Relaxed point defects in MgAl2GeN4 (I-42m)

Each is one defect in a periodic cell, named by the atoms that it adds and removes. Nearby atoms may have rearranged, and its site needn't be the most stable one. Unless it was free, the lattice is the bulk crystal's, which may come from another functional.

One Mg vacancy (Al20Ge10Mg9N40, charge -2), relaxed in r2SCAN:
79
Lattice="-4.5014 0 8.7158 -9.0028 4.5014 0 -6.7521 -6.7521 -4.3579" pbc="T T T"
N -8.001 -5.505 -3.159
N -10.07 -3.431 -3.217
Al -11.25 -4.5 -2.183
Al -6.759 -4.538 -2.216
Al -13.534 -2.257 -2.22
Al -9.007 -2.258 -2.181
Al -11.261 0.002 -2.181
N -12.299 -3.29 -1.152
N -10.205 -5.711 -1.15
N -7.797 -3.299 -1.148
N -14.702 -1.202 -1.146
N -10.199 -1.193 -1.148
N -5.697 -1.2 -1.15
N -12.321 1.183 -1.144
N -7.795 1.198 -1.149
Mg -9.002 -4.514 0
Ge -15.755 -2.252 -0.007
Ge -11.251 -2.253 -0.002
Ge -6.753 -2.251 -0.004
Mg -13.511 -0.007 -0.004
Mg -9.001 0.013 0
Mg -4.483 -0.002 -0.003
Ge -11.229 2.272 -0.024
Ge -6.768 2.272 0.02
N -14.701 -3.307 1.145
N -10.202 -3.296 1.148
N -5.698 -3.3 1.15
N -7.8 -1.195 1.147
N -3.299 -1.21 1.15
N -10.208 1.197 1.148
N -5.68 1.181 1.144
N -16.796 -1.208 1.151
N -12.307 -1.2 1.151
N -7.751 3.25 1.199
Al -2.218 0.006 2.144
Al -8.996 2.283 2.141
Al -11.247 -4.534 2.207
Al -13.502 -2.262 2.179
Al -8.997 -2.256 2.181
Al -18.038 -2.243 2.211
Al -4.497 -2.246 2.178
Al -15.762 0.004 2.182
Al -11.251 0.003 2.173
Al -6.746 0.005 2.178
N -10.005 -5.501 3.151
N -16.955 -3.458 3.202
N -12.458 -3.452 3.206
N -7.929 -3.428 3.219
N -14.553 -1.052 3.202
N -10.058 -1.054 3.205
N -5.552 -1.055 3.212
N -12.453 1.047 3.209
N -7.963 1.042 3.204
N -10.055 3.444 3.213
Ge -9.026 -4.523 4.335
Mg -6.754 2.252 4.337
Ge -13.482 -4.524 4.377
Mg -11.253 -2.265 4.354
Mg -15.769 -2.249 4.351
Mg -6.743 -2.242 4.387
Ge -13.504 -0.003 4.362
Ge -9.002 -0.002 4.358
Ge -4.499 0.004 4.363
Mg -11.254 2.259 4.358
N -10.052 -3.452 5.504
N -12.446 -1.057 5.507
N -16.954 -1.044 5.5
N -7.961 -1.043 5.514
N -14.541 1.041 5.512
N -10.057 1.051 5.505
N -5.56 1.056 5.495
N -12.452 3.447 5.501
Al -9.001 -2.261 6.534
Al -11.253 0.005 6.542
Al -9.001 2.25 6.541
Al -6.72 -0.003 6.57
Al -13.507 2.284 6.574
N -5.751 -1.249 7.51
N -7.802 1.206 7.564

One Mg vacancy (Al20Ge10Mg9N40, charge -1, atomic moments summing to 0.7 μB), loosely relaxed in r2SCAN:
79
Lattice="-4.5014 0 8.7158 -9.0028 4.5014 0 -6.7521 -6.7521 -4.3579" pbc="T T T"
N -8.014 -5.49 -3.168
N -10.062 -3.442 -3.213
Al -11.253 -4.504 -2.183
Al -6.744 -4.522 -2.207
Al -13.525 -2.252 -2.212
Al -9.002 -2.256 -2.18
Al -11.25 0.001 -2.175
N -10.199 -5.711 -1.155
N -12.302 -3.295 -1.154
N -7.798 -3.307 -1.153
N -14.705 -1.204 -1.152
N -5.7 -1.202 -1.15
N -7.794 1.192 -1.15
N -10.197 -1.201 -1.146
N -12.313 1.19 -1.148
Mg -9.002 -4.512 0.001
Ge -15.759 -2.251 -0.006
Ge -11.253 -2.255 -0.001
Ge -6.751 -2.256 -0.005
Mg -13.509 -0.007 -0.006
Mg -9 0.005 0.001
Mg -4.491 -0.004 -0.006
Ge -11.244 2.257 -0.001
Ge -6.759 2.258 0.005
N -14.703 -3.302 1.144
N -5.7 -3.305 1.148
N -12.305 -1.2 1.148
N -7.8 -1.203 1.146
N -3.307 -1.211 1.149
N -5.685 1.184 1.144
N -10.202 -3.301 1.15
N -16.804 -1.208 1.156
N -10.207 1.192 1.15
N -7.747 3.248 1.186
Al -2.232 -0.011 2.15
Al -9.002 2.274 2.143
Al -11.259 -4.518 2.201
Al -18.026 -2.258 2.21
Al -13.506 -2.25 2.174
Al -8.999 -2.254 2.18
Al -4.503 -2.251 2.179
Al -15.758 0 2.181
Al -11.253 0 2.177
Al -6.749 0.002 2.175
N -9.995 -5.488 3.164
N -16.95 -3.459 3.206
N -12.459 -3.443 3.203
N -7.939 -3.439 3.217
N -10.054 -1.053 3.206
N -5.552 -1.052 3.211
N -14.554 -1.049 3.208
N -12.454 1.048 3.209
N -7.959 1.048 3.201
N -10.054 3.447 3.206
Ge -13.501 -4.504 4.347
Mg -6.754 2.252 4.343
Ge -9.007 -4.507 4.365
Mg -11.252 -2.256 4.354
Mg -15.763 -2.25 4.354
Mg -6.744 -2.243 4.379
Ge -13.504 0.001 4.363
Ge -8.999 0.001 4.355
Ge -4.497 0.001 4.361
Mg -11.254 2.257 4.357
N -10.049 -3.444 5.507
N -12.449 -1.056 5.506
N -16.947 -1.045 5.509
N -7.954 -1.043 5.512
N -10.056 1.049 5.502
N -14.544 1.05 5.516
N -5.554 1.054 5.501
N -12.452 3.45 5.509
Al -8.998 -2.251 6.537
Al -11.252 0 6.536
Al -9.004 2.251 6.532
Al -6.73 0.008 6.562
Al -13.495 2.273 6.571
N -5.759 -1.255 7.523
N -7.808 1.206 7.56

One Al vacancy (Al19Ge10Mg10N40, charge -3), relaxed in r2SCAN:
79
Lattice="-4.5014 0 8.7158 -9.0028 4.5014 0 -6.7521 -6.7521 -4.3579" pbc="T T T"
Mg -6.737 -6.691 -4.288
N -8.108 -5.699 -3.318
N -10.068 -3.434 -3.224
Al -11.215 -4.508 -2.181
Al -13.482 -2.266 -2.164
Al -9.024 -2.239 -2.164
Al -11.289 0.011 -2.188
N -10.253 -1.156 -1.152
N -12.296 1.227 -1.15
N -7.809 1.183 -1.153
N -10.204 -5.725 -1.138
N -12.253 -3.342 -1.147
N -5.69 -1.176 -1.147
N -7.963 -3.128 -1.034
N -14.551 -1.369 -1.047
Mg -8.949 -4.5 -0.051
Mg -13.556 0.004 -0.076
Mg -13.499 -4.473 0.021
Ge -15.711 -2.257 -0.034
Ge -11.251 -2.248 0.003
Ge -6.793 -2.245 -0.028
Mg -9.003 -0.026 0.007
Mg -4.48 -0.006 0.004
Ge -6.753 2.236 -0.001
Ge -11.252 2.259 0.006
N -5.705 -3.295 1.125
N -16.801 -1.231 1.135
N -7.787 3.278 1.144
N -14.722 -3.335 1.195
N -10.205 -3.301 1.164
N -12.304 -1.19 1.156
N -7.786 -1.153 1.201
N -3.332 -1.243 1.163
N -10.195 1.201 1.153
N -5.684 1.197 1.153
Al -15.751 -0.008 2.128
Al -11.24 -4.49 2.203
Al -13.507 -2.262 2.171
Al -8.988 -2.251 2.18
Al -4.528 -2.269 2.168
Al -18.006 -2.242 2.176
Al -11.259 0 2.176
Al -6.744 0.019 2.199
Al -2.25 -0.012 2.163
Al -9 2.261 2.184
N -7.91 -3.468 3.15
N -10.037 -5.55 3.208
N -16.972 -3.465 3.201
N -12.466 -3.457 3.21
N -14.559 -1.051 3.189
N -5.552 -1.051 3.222
N -10.059 -1.034 3.203
N -12.468 1.051 3.207
N -7.943 1.076 3.227
N -10.067 3.425 3.211
Mg -15.758 -2.257 4.336
Mg -6.785 -2.254 4.35
Ge -13.519 -0.003 4.347
Mg -11.264 2.251 4.349
Ge -13.499 -4.538 4.383
Ge -8.999 -4.46 4.372
Mg -11.258 -2.304 4.411
Ge -9 0 4.36
Ge -4.5 0.002 4.37
N -9.882 -3.292 5.381
N -16.939 -1.069 5.487
N -12.474 -1.038 5.494
N -7.91 -0.998 5.51
N -10.08 1.044 5.494
N -14.569 1.057 5.497
N -5.537 1.062 5.521
N -12.456 3.44 5.514
Al -8.996 -2.231 6.516
Al -11.258 -0.021 6.531
Al -13.513 2.247 6.542
Al -9.019 2.233 6.534
Al -6.738 0.028 6.562
N -7.839 1.203 7.54
N -5.682 -1.202 7.571

One Ge vacancy (Al20Ge9Mg10N40, charge -4), relaxed in r2SCAN:
79
Lattice="-4.5014 0 8.7158 -9.0028 4.5014 0 -6.7521 -6.7521 -4.3579" pbc="T T T"
Mg -15.769 -2.258 -4.249
N -7.995 -5.524 -3.205
N -10.075 -3.44 -3.237
Al -11.252 -4.503 -2.183
Al -6.716 -4.533 -2.182
Al -9.015 -2.269 -2.194
Al -13.523 -2.219 -2.191
Al -11.271 -0.02 -2.195
N -14.588 -1.097 -1.346
N -10.213 -5.706 -1.166
N -12.295 -3.307 -1.171
N -7.814 -3.299 -1.167
N -10.209 -1.218 -1.166
N -5.715 -1.212 -1.155
N -12.306 1.189 -1.157
N -7.806 1.172 -1.154
Mg -8.919 -4.598 0.016
Mg -13.583 -4.413 0.01
Ge -11.269 -2.262 0.001
Ge -6.752 -2.286 -0.003
Mg -13.59 -0.095 -0.023
Mg -9 -0.035 -0.024
Mg -4.516 -0.015 -0.008
Ge -11.263 2.232 0.004
Ge -6.75 2.228 0.001
N -10.201 -3.306 1.139
N -7.797 -1.211 1.144
N -3.357 -1.219 1.097
N -10.192 1.139 1.084
N -7.775 3.252 1.142
N -5.699 -3.303 1.163
N -12.294 -1.196 1.158
N -5.696 1.171 1.153
N -14.598 -3.405 1.318
N -16.923 -1.094 1.345
Al -11.251 -4.503 2.2
Al -13.531 -2.281 2.161
Al -9.001 -2.264 2.184
Al -4.488 -2.259 2.176
Al -17.99 -2.213 2.195
Al -15.794 -0.027 2.179
Al -11.252 0.018 2.166
Al -6.747 -0.012 2.188
Al -2.226 -0.042 2.185
Al -9.036 2.27 2.186
N -10.16 3.335 3.024
N -16.982 -3.5 3.211
N -5.543 -1.058 3.218
N -14.515 -1.014 3.215
N -10.049 -1.031 3.198
N -7.942 1.032 3.197
N -12.434 1.067 3.231
N -10.12 -5.563 3.288
N -12.409 -3.435 3.251
N -7.946 -3.382 3.263
Mg -15.747 -2.258 4.249
Ge -13.502 -4.498 4.341
Ge -9.008 -4.49 4.359
Mg -11.249 -2.224 4.351
Mg -6.74 -2.236 4.39
Ge -13.495 0.017 4.358
Ge -8.995 0.015 4.361
Ge -4.484 0.008 4.367
Mg -11.16 2.349 4.354
N -16.891 -1.062 5.423
N -10.052 -3.384 5.466
N -12.457 -1.048 5.515
N -7.94 -1.033 5.529
N -10.055 1.034 5.519
N -14.544 1.06 5.531
N -5.549 1.057 5.499
N -12.461 3.449 5.529
Al -9.003 -2.263 6.534
Al -11.251 -0.004 6.529
Al -8.964 2.279 6.519
Al -6.741 0.023 6.557
Al -13.494 2.26 6.554
N -5.693 -1.197 7.587
N -7.809 1.154 7.612

One Ge vacancy (Al20Ge9Mg10N40, charge -3, atomic moments summing to 0.7 μB), relaxed in r2SCAN:
79
Lattice="-4.5014 0 8.7158 -9.0028 4.5014 0 -6.7521 -6.7521 -4.3579" pbc="T T T"
Mg -15.769 -2.26 -4.276
N -7.993 -5.525 -3.223
N -10.073 -3.441 -3.234
Al -11.252 -4.503 -2.183
Al -6.746 -4.521 -2.196
Al -9.015 -2.265 -2.192
Al -13.518 -2.245 -2.202
Al -11.264 -0.019 -2.19
N -14.617 -1.116 -1.353
N -10.208 -5.703 -1.162
N -12.3 -3.309 -1.165
N -7.814 -3.299 -1.162
N -10.208 -1.218 -1.16
N -5.711 -1.211 -1.153
N -12.314 1.18 -1.154
N -7.805 1.173 -1.153
Mg -8.921 -4.592 0.016
Mg -13.584 -4.418 0.012
Ge -11.266 -2.265 0.001
Ge -6.75 -2.28 -0.001
Mg -13.59 -0.093 -0.018
Mg -9.001 -0.03 -0.018
Mg -4.511 -0.016 -0.005
Ge -11.265 2.229 0.002
Ge -6.748 2.224 0
N -10.195 -3.312 1.14
N -7.797 -1.211 1.146
N -3.341 -1.217 1.111
N -10.195 1.15 1.099
N -7.779 3.255 1.132
N -5.695 -3.304 1.161
N -12.296 -1.197 1.155
N -5.695 1.171 1.154
N -14.621 -3.382 1.319
N -16.898 -1.108 1.349
Al -11.254 -4.504 2.191
Al -13.527 -2.261 2.172
Al -9 -2.263 2.183
Al -4.488 -2.258 2.181
Al -17.991 -2.232 2.202
Al -15.772 -0.016 2.193
Al -11.253 0.012 2.17
Al -6.746 -0.011 2.188
Al -2.232 -0.019 2.171
Al -9.016 2.26 2.173
N -10.132 3.364 3.02
N -16.978 -3.495 3.218
N -12.419 -3.436 3.236
N -5.543 -1.057 3.219
N -14.514 -1.01 3.227
N -10.049 -1.038 3.2
N -7.944 1.034 3.2
N -12.425 1.073 3.233
N -10.106 -5.56 3.268
N -7.947 -3.396 3.254
Ge -13.51 -4.494 4.334
Mg -15.748 -2.253 4.27
Ge -9.009 -4.493 4.358
Mg -11.25 -2.231 4.351
Mg -6.74 -2.239 4.386
Ge -13.486 0.022 4.367
Ge -8.998 0.01 4.36
Ge -4.488 0.009 4.366
Mg -11.159 2.349 4.354
N -16.909 -1.06 5.444
N -10.053 -3.402 5.477
N -12.452 -1.05 5.516
N -7.945 -1.04 5.524
N -10.054 1.039 5.515
N -14.544 1.059 5.531
N -5.556 1.059 5.497
N -12.458 3.452 5.525
Al -9.005 -2.262 6.536
Al -11.249 -0.004 6.53
Al -8.981 2.273 6.529
Al -6.746 0.017 6.551
Al -13.493 2.258 6.552
N -5.7 -1.203 7.581
N -7.812 1.161 7.598

One interstitial Al atom (Al21Ge10Mg10N40, charge +3), relaxed in r2SCAN:
81
Lattice="-4.5014 0 8.7158 -9.0028 4.5014 0 -6.7521 -6.7521 -4.3579" pbc="T T T"
Mg -6.749 -6.743 -4.351
N -7.967 -5.556 -3.215
N -10.054 -3.437 -3.205
Al -11.26 -4.502 -2.182
Al -6.795 -4.52 -2.199
Al -13.513 -2.289 -2.212
Al -11.231 0.008 -2.178
Al -9.01 -2.282 -2.143
N -10.214 -5.701 -1.156
N -14.765 -1.266 -1.211
N -12.245 1.258 -1.201
N -12.317 -3.291 -1.139
N -7.799 -3.325 -1.117
N -10.202 -1.19 -1.127
N -5.677 -1.216 -1.125
Mg -13.52 0.007 -0.434
Mg -9.048 -4.506 -0.003
Ge -15.783 -2.279 -0.018
Ge -11.254 -2.259 -0.027
Ge -6.752 -2.25 -0.025
Mg -8.955 -0.002 -0.013
Mg -4.489 0.032 -0.012
Ge -6.744 2.247 -0.009
Ge -11.224 2.277 -0.015
N -14.733 -3.342 1.121
N -16.846 -1.227 1.128
N -3.277 -1.173 1.129
N -10.162 1.216 1.118
N -5.699 1.203 1.146
N -7.796 3.294 1.124
N -5.634 -3.381 1.172
N -10.237 -3.265 1.163
N -7.765 -1.242 1.159
N -12.378 -1.135 1.164
Al -13.504 -0.009 2.027
Al -11.243 -4.517 2.193
Al -13.515 -2.48 2.181
Al -18.029 -2.277 2.184
Al -9 -2.253 2.185
Al -4.493 -2.036 2.184
Al -15.973 -0.018 2.187
Al -11.036 0.01 2.177
Al -6.757 0.022 2.172
Al -2.242 0.016 2.185
Al -8.983 2.272 2.167
N -10.039 -5.55 3.216
N -12.43 -3.483 3.246
N -16.951 -3.45 3.199
N -7.984 -3.437 3.246
N -10.02 -1.071 3.235
N -14.515 -1.023 3.163
N -5.575 -1.013 3.231
N -12.485 1.004 3.154
N -7.966 1.049 3.188
N -10.075 3.429 3.198
Mg -6.756 2.221 4.332
Ge -13.523 -4.522 4.376
Ge -9.025 -4.51 4.395
Mg -15.772 -2.267 4.366
Mg -11.232 -2.271 4.377
Mg -6.753 -2.232 4.368
Ge -8.972 0.013 4.37
Ge -4.501 0.029 4.378
Mg -11.25 2.253 4.365
Ge -13.484 -0.013 4.542
N -16.942 -1.043 5.528
N -7.932 -1.027 5.506
N -10.071 1.03 5.494
N -14.55 1.072 5.525
N -5.547 1.071 5.514
N -12.463 3.44 5.49
N -10.048 -3.458 5.558
N -12.426 -1.089 5.557
Al -8.977 -2.209 6.513
Al -6.738 0.019 6.543
Al -9.03 2.227 6.532
Al -11.224 0 6.567
Al -13.488 2.279 6.564
N -5.686 -1.178 7.568
N -12.289 1.198 7.555
N -7.805 1.215 7.555

One interstitial Al atom (Al21Ge10Mg10N40, charge +2, atomic moments summing to 0.6 μB), loosely relaxed in r2SCAN:
81
Lattice="-4.5014 0 8.7158 -9.0028 4.5014 0 -6.7521 -6.7521 -4.3579" pbc="T T T"
Mg -6.745 -6.735 -4.341
N -7.96 -5.548 -3.211
N -10.039 -3.456 -3.192
Al -11.255 -4.494 -2.182
Al -6.785 -4.505 -2.2
Al -13.521 -2.276 -2.214
Al -11.217 0.011 -2.196
Al -9 -2.26 -2.15
N -10.221 -5.698 -1.159
N -14.766 -1.258 -1.205
N -12.255 1.254 -1.192
N -12.316 -3.277 -1.142
N -7.787 -3.326 -1.107
N -10.195 -1.179 -1.103
N -5.652 -1.204 -1.103
Mg -13.5 -0.009 -0.389
Mg -9.062 -4.493 -0.022
Ge -15.802 -2.29 -0.031
Ge -6.732 -2.253 -0.022
Ge -11.252 -2.248 -0.018
Mg -8.942 0.009 -0.006
Mg -4.475 0.035 0.008
Ge -11.228 2.273 -0.01
Ge -6.728 2.265 -0.007
N -14.742 -3.376 1.075
N -16.887 -1.234 1.085
N -3.276 -1.177 1.139
N -10.165 1.209 1.122
N -5.694 1.214 1.15
N -7.795 3.295 1.131
N -5.617 -3.359 1.179
N -10.235 -3.26 1.167
N -7.749 -1.239 1.156
N -12.349 -1.126 1.17
Al -13.547 -2.488 2.134
Al -15.982 -0.05 2.139
Al -13.51 -0.02 2.075
Al -11.249 -4.513 2.185
Al -18.027 -2.272 2.177
Al -8.983 -2.254 2.181
Al -4.476 -2.076 2.201
Al -11.069 0.024 2.198
Al -6.746 0.023 2.167
Al -2.246 0.016 2.184
Al -8.988 2.265 2.164
N -14.595 -1.1 3.002
N -10.048 -5.547 3.211
N -12.446 -3.475 3.228
N -7.973 -3.453 3.231
N -16.931 -3.425 3.209
N -10.006 -1.065 3.218
N -5.562 -1.009 3.217
N -12.501 0.99 3.165
N -7.959 1.044 3.177
N -10.089 3.415 3.184
Mg -6.749 2.211 4.312
Ge -13.523 -4.521 4.372
Ge -9.031 -4.506 4.388
Mg -11.235 -2.25 4.356
Mg -15.727 -2.22 4.4
Mg -6.74 -2.23 4.353
Ge -8.97 0.016 4.365
Ge -4.495 0.023 4.374
Mg -11.282 2.22 4.364
Ge -13.681 -0.2 4.68
N -10.051 -3.439 5.537
N -16.97 -1.033 5.532
N -7.93 -1.03 5.499
N -10.056 1.038 5.493
N -5.547 1.065 5.508
N -12.455 3.45 5.494
N -12.34 -1.097 5.601
N -14.558 1.168 5.57
Al -8.976 -2.209 6.517
Al -6.738 0.016 6.544
Al -9.026 2.234 6.525
Al -11.199 0.009 6.571
Al -13.478 2.301 6.573
N -5.686 -1.162 7.591
N -12.271 1.213 7.562
N -7.807 1.214 7.554

One interstitial Ge atom (Al20Ge11Mg10N40, charge +4), relaxed in r2SCAN:
81
Lattice="-4.5014 0 8.7158 -9.0028 4.5014 0 -6.7521 -6.7521 -4.3579" pbc="T T T"
N -7.952 -5.562 -3.194
N -10.03 -3.442 -3.167
Al -6.944 -4.438 -2.172
Al -13.419 -2.457 -2.189
Al -8.987 -2.24 -2.155
Al -11.025 -0.046 -2.183
Al -11.208 -4.523 -2.144
Mg -13.486 0.013 -2.078
N -10.178 -5.697 -1.098
N -12.26 -3.329 -1.084
N -7.823 -3.273 -1.075
N -10.15 -1.2 -1.076
N -5.721 -1.141 -1.092
N -7.807 1.217 -1.115
N -14.598 -1.096 -0.98
N -12.382 1.126 -0.975
Ge -11.219 -2.258 0.013
Ge -6.758 -2.207 0.014
Ge -6.73 2.243 0.009
Mg -9.008 4.495 0.004
Mg -9.029 -4.489 0.078
Ge -15.762 -2.267 0.098
Mg -8.949 0.023 0.069
Mg -4.489 0.042 0.061
Ge -11.21 2.294 0.102
Ge -13.483 0.019 0.305
N -14.683 -3.298 1.19
N -10.227 -3.251 1.208
N -5.632 -3.327 1.177
N -16.792 -1.182 1.192
N -7.75 -1.207 1.198
N -3.288 -1.18 1.196
N -12.335 -1.141 1.182
N -10.181 1.211 1.195
N -5.689 1.231 1.191
N -7.806 3.302 1.156
Al -11.282 -4.491 2.19
Al -18 -2.275 2.19
Al -8.993 -2.206 2.196
Al -15.759 -0.024 2.239
Al -6.719 0.026 2.221
Al -2.24 0.02 2.231
Al -8.973 2.263 2.218
Al -13.527 -2.287 2.261
Al -4.448 -2.182 2.273
Al -11.19 0.056 2.265
N -10.069 -5.561 3.187
N -16.945 -3.445 3.231
N -12.445 -3.443 3.246
N -7.918 -3.412 3.195
N -14.533 -1.03 3.236
N -10.036 -1.037 3.239
N -5.539 -1.036 3.243
N -12.43 1.07 3.235
N -7.935 1.066 3.232
N -9.993 3.503 3.235
Ge -9 -4.492 4.194
Ge -13.516 -4.498 4.375
Mg -15.715 -2.284 4.352
Mg -11.269 -2.21 4.354
Mg -6.734 -2.219 4.386
Ge -13.467 0.015 4.378
Ge -8.988 0.039 4.373
Ge -4.489 0.01 4.4
Mg -6.742 2.226 4.412
Mg -11.224 2.282 4.393
N -10.063 -3.42 5.512
N -16.914 -1.058 5.51
N -12.446 -1.037 5.541
N -7.929 -1.022 5.522
N -5.543 1.046 5.546
N -14.524 1.081 5.516
N -10.044 1.058 5.529
N -12.445 3.453 5.532
Al -9.061 -2.023 6.533
Al -6.741 0.018 6.57
Al -11.271 0.052 6.558
Al -9 2.24 6.571
Al -13.481 2.27 6.566
N -5.735 -1.233 7.588
N -7.796 1.203 7.596

One interstitial Ge atom (Al20Ge11Mg10N40, charge +2), loosely relaxed in r2SCAN:
81
Lattice="-4.5014 0 8.7158 -9.0028 4.5014 0 -6.7521 -6.7521 -4.3579" pbc="T T T"
Mg -6.74 -6.73 -4.332
N -7.986 -5.579 -3.19
N -10.048 -3.448 -3.162
N -12.46 -1.027 -3.111
Al -6.91 -4.509 -2.153
Al -13.507 -2.408 -2.162
Al -8.995 -2.25 -2.151
Al -11.02 0.054 -2.247
Al -11.235 -4.514 -2.145
Mg -13.433 0.071 -1.711
N -12.069 1.431 -1.497
N -14.748 -1.251 -1.151
N -10.182 -5.7 -1.126
N -12.286 -3.316 -1.1
N -7.819 -3.292 -1.087
N -10.188 -1.185 -1.11
N -5.69 -1.189 -1.112
N -7.795 1.202 -1.137
Ge -11.219 2.284 -0.051
Ge -11.239 -2.26 0.027
Ge -6.753 -2.239 0.029
Mg -8.964 0.008 0.031
Mg -4.497 0.022 0.037
Ge -6.743 2.236 0.01
Mg -9.016 -4.505 0.056
Ge -15.779 -2.276 0.053
Ge -13.356 0.143 0.636
N -3.302 -1.218 1.138
N -10.207 1.198 1.121
N -7.815 3.284 1.136
N -14.716 -3.319 1.182
N -10.191 -3.271 1.195
N -16.806 -1.2 1.191
N -7.772 -1.196 1.185
N -5.691 1.216 1.177
N -5.8 -3.285 1.35
N -12.29 -1.315 1.343
Al -11.249 -4.482 2.213
Al -18.003 -2.256 2.209
Al -8.975 -2.232 2.218
Al -11.154 0.008 2.234
Al -6.74 0.029 2.209
Al -2.262 -0.021 2.201
Al -9.02 2.265 2.166
Al -13.547 -2.351 2.291
Al -4.486 -2.163 2.264
Al -15.824 -0.041 2.295
N -10.045 -5.541 3.234
N -16.954 -3.44 3.247
N -12.432 1.035 3.155
N -7.955 1.103 3.186
N -10.055 3.448 3.225
N -12.443 -3.486 3.288
N -7.959 -3.431 3.29
N -14.562 -1.073 3.258
N -10.013 -1.045 3.258
N -5.545 -1.002 3.256
Ge -13.435 -0.025 4.339
Ge -8.989 0.086 4.348
Ge -13.53 -4.518 4.396
Ge -9.017 -4.497 4.352
Mg -15.769 -2.269 4.424
Mg -11.233 -2.259 4.386
Mg -6.726 -2.216 4.419
Ge -4.485 0.038 4.398
Mg -6.756 2.244 4.393
Mg -11.259 2.26 4.373
N -14.412 1.086 5.438
N -12.429 -1.07 5.528
N -7.905 -0.905 5.458
N -10.075 1.065 5.522
N -5.523 1.097 5.531
N -12.425 3.477 5.514
N -10.04 -3.458 5.613
Al -8.95 -2.016 6.471
Al -13.456 2.292 6.547
Al -11.258 0.012 6.555
Al -6.71 0.057 6.558
Al -9.023 2.244 6.569
N -5.642 -1.14 7.57
N -7.812 1.207 7.589

One interstitial Ge atom (Al20Ge11Mg10N40, charge +3, atomic moments summing to 0.8 μB), loosely relaxed in r2SCAN:
81
Lattice="-4.5014 0 8.7158 -9.0028 4.5014 0 -6.7521 -6.7521 -4.3579" pbc="T T T"
Mg -6.741 -6.736 -4.341
N -7.98 -5.575 -3.198
N -10.041 -3.442 -3.164
Al -6.935 -4.489 -2.166
Al -13.485 -2.433 -2.175
Al -8.992 -2.243 -2.152
Al -11.027 0.027 -2.201
Al -11.224 -4.514 -2.143
Mg -13.47 0.034 -1.877
N -12.173 1.334 -1.268
N -10.179 -5.693 -1.113
N -12.281 -3.315 -1.094
N -7.817 -3.285 -1.082
N -14.735 -1.236 -1.116
N -10.172 -1.187 -1.095
N -5.698 -1.168 -1.103
N -7.798 1.207 -1.13
Ge -11.229 -2.255 0.014
Ge -6.75 -2.224 0.016
Mg -4.49 0.032 0.05
Ge -6.737 2.237 0.007
Ge -11.191 2.311 0.026
Mg -9.023 -4.493 0.067
Ge -15.794 -2.293 0.067
Mg -8.954 0.015 0.051
Ge -13.487 0.007 0.441
N -7.816 3.282 1.141
N -14.703 -3.306 1.186
N -10.212 -3.255 1.199
N -16.799 -1.19 1.189
N -7.755 -1.206 1.19
N -3.292 -1.202 1.164
N -10.196 1.202 1.156
N -5.688 1.224 1.182
N -5.704 -3.309 1.272
N -12.313 -1.22 1.275
Al -11.262 -4.483 2.203
Al -18.001 -2.26 2.203
Al -8.985 -2.218 2.207
Al -6.724 0.027 2.213
Al -2.257 -0.004 2.217
Al -9 2.256 2.193
Al -13.543 -2.324 2.287
Al -4.451 -2.18 2.27
Al -15.797 -0.036 2.276
Al -11.176 0.04 2.255
N -10.052 -5.542 3.215
N -16.949 -3.439 3.242
N -7.939 -3.419 3.243
N -10.025 -1.039 3.249
N -5.531 -1.018 3.242
N -12.425 1.054 3.21
N -7.941 1.081 3.209
N -10.046 3.452 3.229
N -12.441 -3.462 3.27
N -14.55 -1.051 3.251
Ge -9.007 -4.488 4.287
Ge -13.526 -4.507 4.386
Mg -15.75 -2.27 4.401
Mg -11.244 -2.235 4.379
Mg -6.721 -2.211 4.385
Ge -13.451 0 4.364
Ge -4.483 0.027 4.397
Ge -8.983 0.06 4.363
Mg -6.75 2.237 4.403
Mg -11.244 2.263 4.395
N -12.438 -1.054 5.536
N -7.904 -0.965 5.487
N -14.471 1.092 5.477
N -10.053 1.057 5.53
N -5.528 1.079 5.535
N -12.431 3.471 5.523
N -10.044 -3.442 5.574
N -16.947 -1.033 5.566
Al -8.981 -2.019 6.513
Al -11.26 0.026 6.556
Al -6.717 0.045 6.562
Al -9.012 2.243 6.573
Al -13.462 2.287 6.555
N -5.668 -1.167 7.576
N -7.803 1.207 7.591
